Relaxed surfaces of NiSb (P63/mmc)

Miller indices refer to the conventional cell with roughly a = 3.9 Å, c = 5.1 Å. A slab's termination, or an adsorbate's site, needn't be the most stable one. Unless it was free, the lattice is the bulk crystal's, which may come from another functional.

A (20-21) slab (14 Ni and 14 Sb atoms), relaxed in r2SCAN with the first 9 atoms held:
28
Lattice="3.9306 0 0 1.9653 10.7903 0 0 0 25.451" pbc="T T F"
Ni 1.965 1.355 11.178
Sb 1.965 10.573 11.851
Ni 1.965 3.784 11.985
Sb 3.931 7.786 12.12
Ni 1.965 6.214 12.793
Sb 3.931 4.641 13.466
Ni 1.965 8.643 13.6
Sb 1.965 1.854 13.735
Ni 3.931 0.281 14.408
Sb 1.965 3.997 7.368
Ni 1.965 10.759 7.56
Ni 3.931 2.482 8.106
Sb 1.965 0.915 8.593
Ni 3.931 4.812 8.842
Sb 1.965 8.672 8.809
Ni 3.931 7.24 9.65
Sb 1.965 5.69 10.162
Ni 3.931 9.681 10.374
Sb 3.931 2.917 10.571
Sb 3.931 9.551 15.017
Ni 3.931 2.737 15.257
Sb 1.965 6.735 15.446
Ni 3.931 5.198 15.902
Sb 1.965 3.734 16.698
Ni 3.931 7.637 16.738
Sb 3.931 0.769 17.007
Ni 3.931 10.012 17.424
Sb 1.965 8.481 18.193

A (10-10) slab (10 Ni and 10 Sb atoms), relaxed in r2SCAN:
20
Lattice="3.9306 0 0 0 5.1197 0 0 0 30.1652" pbc="T T F"
Sb 0 3.84 7.237
Ni 1.965 2.598 8.397
Ni 1.965 5.081 8.397
Sb 0 1.28 9.299
Sb 1.965 3.84 10.612
Ni 0 0.011 11.693
Ni 0 2.549 11.693
Sb 1.965 1.28 12.815
Sb 0 3.84 13.943
Ni 1.965 0 15.083
Ni 1.965 2.56 15.083
Sb 0 1.28 16.223
Sb 1.965 3.84 17.35
Ni 0 2.571 18.472
Ni 0 5.109 18.472
Sb 1.965 1.28 19.553
Sb 0 3.84 20.866
Ni 1.965 0.039 21.768
Ni 1.965 2.521 21.768
Sb 0 1.28 22.928
